Relaxed structures from a DFT study of the surface groups on aminated monoclinic HfO2(001), with 3.8 bridging NH2 and 3.8 bridging OH per nm²

They can include metastable forms, forms that only their symmetry keeps from distorting, and reference structures, such as a clean host or a free molecule. Many lattices were held, and may come from another functional. Learned potentials proposed many of the starting structures, and made any amorphous part.

A slab (24 H, 32 Hf, 8 N and 64 O atoms), relaxed in r2SCAN+rVV10 with the first 40 atoms held:
128
Lattice="10.179 0 0 0 10.3684 0 0 0 22" pbc="T T F"
H 9.373 1.047 4.75
H 4.284 1.05 4.751
H 4.287 6.232 4.75
H 9.374 6.232 4.751
H 3.098 2.048 5.24
H 8.188 2.046 5.238
H 3.101 7.231 5.236
H 8.187 7.23 5.238
N 3.767 1.36 5.565
N 8.857 1.359 5.564
N 3.769 6.543 5.563
N 8.856 6.543 5.565
O 4.429 3.962 6.008
O 9.518 3.962 6.008
O 4.428 9.146 6.008
O 9.518 9.146 6.008
H 0.518 0.019 6.116
H 5.608 0.019 6.115
H 0.519 5.203 6.115
H 5.607 5.203 6.12
O 1.145 0.739 6.389
O 6.234 0.739 6.39
O 1.146 5.925 6.388
O 6.234 5.923 6.392
Hf 2.993 4.974 6.906
Hf 8.082 4.974 6.907
Hf 2.992 10.159 6.907
Hf 8.082 10.158 6.907
Hf 5.071 2.413 7.133
Hf 10.161 2.412 7.132
Hf 5.071 7.597 7.133
Hf 10.16 7.596 7.133
O 1.775 3.385 7.387
O 6.864 3.384 7.387
O 1.775 8.568 7.387
O 6.864 8.569 7.387
O 3.574 1.24 8.221
O 8.664 1.239 8.22
O 3.574 6.424 8.22
O 8.663 6.423 8.221
O 4.038 3.898 8.519
O 9.128 3.897 8.519
O 4.038 9.082 8.519
O 9.128 9.082 8.519
O 0.78 1.692 9.073
O 5.869 1.692 9.074
O 0.779 6.876 9.073
O 5.869 6.877 9.074
Hf 2.465 2.777 9.4
Hf 7.554 2.776 9.4
Hf 2.464 7.961 9.4
Hf 7.554 7.961 9.401
Hf 4.695 0.223 9.856
Hf 9.784 0.223 9.856
Hf 4.695 5.407 9.856
Hf 9.784 5.407 9.856
O 1.319 4.302 10.111
O 6.409 4.303 10.11
O 1.319 9.486 10.111
O 6.409 9.486 10.111
O 3.125 1.333 10.793
O 8.215 1.333 10.793
O 3.125 6.517 10.793
O 8.214 6.517 10.793
O 3.621 3.838 11.069
O 8.711 3.838 11.069
O 3.621 9.023 11.069
O 8.711 9.023 11.069
O 0.334 0.866 11.758
O 5.424 0.865 11.758
O 0.334 6.05 11.758
O 5.423 6.049 11.758
Hf 2.054 4.949 12.007
Hf 7.143 4.949 12.007
Hf 2.054 10.133 12.007
Hf 7.144 10.133 12.008
Hf 4.281 2.401 12.463
Hf 9.37 2.401 12.463
Hf 4.281 7.585 12.463
Hf 9.37 7.585 12.463
O 0.89 3.463 12.772
O 5.979 3.463 12.772
O 0.89 8.647 12.772
O 5.979 8.647 12.772
O 2.703 1.276 13.352
O 7.793 1.276 13.352
O 2.703 6.461 13.352
O 7.793 6.46 13.352
O 3.182 3.938 13.635
O 8.272 3.939 13.635
O 3.182 9.123 13.635
O 8.272 9.123 13.635
O 4.953 1.821 14.491
O 10.043 1.82 14.491
O 4.953 7.005 14.491
O 10.043 7.005 14.491
Hf 1.672 2.76 14.72
Hf 6.762 2.76 14.72
Hf 1.672 7.944 14.72
Hf 6.762 7.944 14.72
Hf 3.745 0.214 14.963
Hf 8.834 0.214 14.963
Hf 3.744 5.398 14.963
Hf 8.834 5.398 14.963
O 0.519 4.455 15.421
O 5.609 4.455 15.42
O 0.519 9.639 15.421
O 5.609 9.639 15.42
H 1.142 5.176 15.714
H 6.231 5.176 15.717
H 1.142 10.36 15.714
H 6.232 10.36 15.715
O 2.305 1.225 15.876
O 7.395 1.225 15.876
O 2.305 6.41 15.876
O 7.395 6.409 15.876
N 2.975 3.822 16.289
N 8.065 3.822 16.289
N 2.975 9.006 16.289
N 8.065 9.006 16.289
H 3.639 3.126 16.609
H 8.729 3.126 16.61
H 3.639 8.31 16.61
H 8.729 8.31 16.61
H 2.454 4.125 17.105
H 7.543 4.125 17.105
H 2.453 9.309 17.105
H 7.543 9.309 17.105

A slab (24 H, 32 Hf, 8 N and 64 O atoms), relaxed in rev-vdW-DF2 with the first 40 atoms held:
128
Lattice="10.179 0 0 0 10.3684 0 0 0 22" pbc="T T F"
H 9.373 1.047 4.75
H 4.284 1.05 4.751
H 4.287 6.232 4.75
H 9.374 6.232 4.751
H 3.098 2.048 5.24
H 8.188 2.046 5.238
H 3.101 7.231 5.236
H 8.187 7.23 5.238
N 3.767 1.36 5.565
N 8.857 1.359 5.564
N 3.769 6.543 5.563
N 8.856 6.543 5.565
O 4.429 3.962 6.008
O 9.518 3.962 6.008
O 4.428 9.146 6.008
O 9.518 9.146 6.008
H 0.518 0.019 6.116
H 5.608 0.019 6.115
H 0.519 5.203 6.115
H 5.607 5.203 6.12
O 1.145 0.739 6.389
O 6.234 0.739 6.39
O 1.146 5.925 6.388
O 6.234 5.923 6.392
Hf 2.993 4.974 6.906
Hf 8.082 4.974 6.907
Hf 2.992 10.159 6.907
Hf 8.082 10.158 6.907
Hf 5.071 2.413 7.133
Hf 10.161 2.412 7.132
Hf 5.071 7.597 7.133
Hf 10.16 7.596 7.133
O 1.775 3.385 7.387
O 6.864 3.384 7.387
O 1.775 8.568 7.387
O 6.864 8.569 7.387
O 3.574 1.24 8.221
O 8.664 1.239 8.22
O 3.574 6.424 8.22
O 8.663 6.423 8.221
O 4.046 3.897 8.534
O 9.135 3.897 8.534
O 4.045 9.081 8.534
O 9.135 9.081 8.534
O 0.786 1.684 9.084
O 5.874 1.687 9.086
O 0.785 6.869 9.084
O 5.873 6.872 9.086
Hf 2.469 2.778 9.421
Hf 7.558 2.777 9.421
Hf 2.468 7.961 9.421
Hf 7.558 7.961 9.421
Hf 4.697 0.225 9.879
Hf 9.786 0.225 9.879
Hf 4.697 5.409 9.879
Hf 9.786 5.409 9.879
O 1.32 4.295 10.147
O 6.41 4.296 10.146
O 1.319 9.477 10.148
O 6.409 9.478 10.148
O 3.123 1.333 10.822
O 8.212 1.333 10.823
O 3.123 6.517 10.822
O 8.212 6.517 10.823
O 3.631 3.838 11.108
O 8.72 3.838 11.108
O 3.631 9.022 11.108
O 8.721 9.022 11.108
O 0.342 0.873 11.791
O 5.432 0.874 11.79
O 0.343 6.058 11.79
O 5.431 6.057 11.791
Hf 2.061 4.947 12.054
Hf 7.15 4.948 12.054
Hf 2.061 10.132 12.054
Hf 7.15 10.132 12.054
Hf 4.285 2.399 12.512
Hf 9.374 2.399 12.511
Hf 4.285 7.583 12.511
Hf 9.374 7.583 12.511
O 0.892 3.472 12.834
O 5.981 3.472 12.835
O 0.891 8.657 12.835
O 5.98 8.657 12.835
O 2.703 1.277 13.409
O 7.793 1.277 13.409
O 2.703 6.461 13.409
O 7.793 6.461 13.409
O 3.193 3.939 13.697
O 8.282 3.939 13.697
O 3.193 9.123 13.696
O 8.283 9.123 13.696
O 4.96 1.819 14.554
O 10.05 1.819 14.553
O 4.959 7.005 14.554
O 10.048 7.006 14.555
Hf 1.681 2.763 14.791
Hf 6.77 2.763 14.792
Hf 1.681 7.947 14.791
Hf 6.77 7.947 14.791
Hf 3.757 0.208 15.035
Hf 8.846 0.208 15.035
Hf 3.756 5.393 15.035
Hf 8.846 5.392 15.035
O 0.534 4.455 15.511
O 5.624 4.457 15.509
O 0.533 9.639 15.51
O 5.623 9.639 15.511
H 1.165 0.004 15.805
H 6.255 0.005 15.804
H 1.166 5.19 15.803
H 6.256 5.191 15.803
O 2.306 1.217 15.954
O 7.396 1.218 15.955
O 2.307 6.403 15.955
O 7.397 6.403 15.955
N 2.995 3.814 16.373
N 8.085 3.814 16.373
N 2.995 8.998 16.373
N 8.084 8.998 16.373
H 3.667 3.114 16.697
H 8.757 3.114 16.697
H 3.667 8.297 16.697
H 8.757 8.298 16.697
H 2.465 4.117 17.195
H 7.555 4.116 17.195
H 2.465 9.3 17.195
H 7.555 9.3 17.195

A slab (24 H, 32 Hf, 8 N and 64 O atoms), relaxed in PBEsol with the first 40 atoms held:
128
Lattice="10.179 0 0 0 10.3684 0 0 0 22" pbc="T T F"
H 9.373 1.047 4.75
H 4.284 1.05 4.751
H 4.287 6.232 4.75
H 9.374 6.232 4.751
H 3.098 2.048 5.24
H 8.188 2.046 5.238
H 3.101 7.231 5.236
H 8.187 7.23 5.238
N 3.767 1.36 5.565
N 8.857 1.359 5.564
N 3.769 6.543 5.563
N 8.856 6.543 5.565
O 4.429 3.962 6.008
O 9.518 3.962 6.008
O 4.428 9.146 6.008
O 9.518 9.146 6.008
H 0.518 0.019 6.116
H 5.608 0.019 6.115
H 0.519 5.203 6.115
H 5.607 5.203 6.12
O 1.145 0.739 6.389
O 6.234 0.739 6.39
O 1.146 5.925 6.388
O 6.234 5.923 6.392
Hf 2.993 4.974 6.906
Hf 8.082 4.974 6.907
Hf 2.992 10.159 6.907
Hf 8.082 10.158 6.907
Hf 5.071 2.413 7.133
Hf 10.161 2.412 7.132
Hf 5.071 7.597 7.133
Hf 10.16 7.596 7.133
O 1.775 3.385 7.387
O 6.864 3.384 7.387
O 1.775 8.568 7.387
O 6.864 8.569 7.387
O 3.574 1.24 8.221
O 8.664 1.239 8.22
O 3.574 6.424 8.22
O 8.663 6.423 8.221
O 4.035 3.9 8.517
O 9.125 3.9 8.518
O 4.035 9.085 8.518
O 9.125 9.084 8.518
O 0.776 1.698 9.072
O 5.866 1.696 9.071
O 0.775 6.882 9.071
O 5.865 6.882 9.072
Hf 2.46 2.786 9.399
Hf 7.549 2.786 9.399
Hf 2.46 7.97 9.399
Hf 7.549 7.97 9.4
Hf 4.685 0.232 9.854
Hf 9.774 0.232 9.854
Hf 4.685 5.416 9.854
Hf 9.774 5.416 9.854
O 1.305 4.303 10.112
O 6.395 4.304 10.111
O 1.308 9.49 10.109
O 6.396 9.489 10.11
O 3.114 1.337 10.793
O 8.204 1.337 10.792
O 3.115 6.521 10.792
O 8.204 6.521 10.792
O 3.606 3.839 11.065
O 8.696 3.839 11.065
O 3.606 9.024 11.066
O 8.696 9.023 11.065
O 0.322 0.869 11.755
O 5.411 0.867 11.755
O 0.322 6.053 11.754
O 5.411 6.052 11.755
Hf 2.039 4.945 12.005
Hf 7.128 4.945 12.005
Hf 2.039 10.129 12.005
Hf 7.128 10.129 12.005
Hf 4.259 2.396 12.46
Hf 9.348 2.396 12.461
Hf 4.259 7.58 12.46
Hf 9.348 7.58 12.461
O 0.867 3.466 12.773
O 5.957 3.465 12.772
O 0.868 8.648 12.772
O 5.957 8.649 12.772
O 2.681 1.279 13.348
O 7.771 1.278 13.348
O 2.681 6.462 13.348
O 7.77 6.463 13.348
O 3.159 3.941 13.63
O 8.248 3.941 13.63
O 3.159 9.125 13.63
O 8.249 9.125 13.63
O 4.922 1.831 14.492
O 10.014 1.829 14.49
O 4.923 7.014 14.491
O 10.012 7.015 14.492
Hf 1.643 2.772 14.716
Hf 6.732 2.771 14.716
Hf 1.643 7.955 14.716
Hf 6.732 7.956 14.716
Hf 3.719 0.216 14.956
Hf 8.809 0.216 14.956
Hf 3.719 5.4 14.956
Hf 8.808 5.4 14.957
O 0.496 4.47 15.423
O 5.585 4.468 15.424
O 0.496 9.652 15.423
O 5.585 9.653 15.424
H 1.139 0.025 15.699
H 6.229 0.026 15.698
H 1.141 5.212 15.698
H 6.23 5.21 15.697
O 2.262 1.217 15.867
O 7.352 1.217 15.868
O 2.264 6.403 15.869
O 7.352 6.402 15.868
N 2.945 3.823 16.277
N 8.033 3.823 16.277
N 2.944 9.007 16.276
N 8.034 9.007 16.277
H 3.615 3.119 16.599
H 8.704 3.119 16.598
H 3.615 8.303 16.599
H 8.705 8.303 16.599
H 2.418 4.134 17.098
H 7.507 4.133 17.098
H 2.418 9.317 17.098
H 7.507 9.318 17.098
